Tetragonal HfIr6Sn from first principles

This crystal was derived from HfRh6Sn (P4/mmm; itself a constructed crystal) by replacing Rh by Ir.

Method
Quantum ESPRESSO relaxed the cell in PBEsol, with GBRV 1.5 ultrasoft PBEsol pseudopotentials, cutoffs of 60 Ry for the orbitals and 480 Ry for the density, and Gaussian smearing of 0.1 eV. That geometry also served for the hybrid HSE06 (VASP). A copy was also relaxed with the machine-learned potential PET-OMat-S and r2SCAN (VASP).

Computing times, on virtual CPUs of a shared Intel Xeon server
Method | k-points | One run
PBEsol (Quantum ESPRESSO) | 9×9×5 | 2.3 min on 8 CPUs
r2SCAN (VASP) | 9×9×5 | not given
mBEEF (VASP) | 9×9×5 | not given
HSE06 (VASP) | 8×8×4 | not given
M06-SX (VASP) | 8×8×4 | not given
PET-OMat-S | n/a | under 1 s on 1 CPU
One run is the wall time to compute the 8-atom cell from scratch, at fixed geometry with those k-points, plus any analysis of its bands, orbitals and charges, which differs between methods. HSE06 (VASP) takes its exact exchange from every second k-point along each axis. M06-SX (VASP) takes its exact exchange from every second k-point along each axis.

HSE06 tends to make a metal's bands too wide and its moments too large, so a GGA is often nearer to measurement. The density of states is a broadened average over interpolated bands, and can be 20% or more from the value at the Fermi level itself.

Structure
{"space_group": "P4/mmm (No. 123)", "abc_angstrom": [3.932, 3.932, 7.845], "angles": [90, 90, 90], "sites": [["Ir", "1c", 0.5, 0.5, 0], ["Ir", "1d", 0.5, 0.5, 0.5], ["Ir", "4i", 0, 0.5, 0.2473], ["Sn", "1b", 0, 0, 0.5], ["Hf", "1a", 0, 0, 0]]}

Properties
Property | PBEsol | HSE06 | PET-OMat-S | r2SCAN
Formation energy (eV/atom) | −0.401 | n/a | −0.399 | −0.456
Volume per atom (Å³) | 15.16 | n/a | 15.73 | 15.44
Bulk modulus (GPa) | n/a | n/a | 247 | n/a
Density of states at E_F (states/eV per atom) | 0.76 | 0.41 | n/a | 0.71

It has no band gap in PBEsol, and the states at the Fermi level are mainly Ir d. It has none in HSE06 or M06-SX either.

Stability
At 0 K, PET-OMat-S finds no imaginary vibration in a supercell of 32 atoms.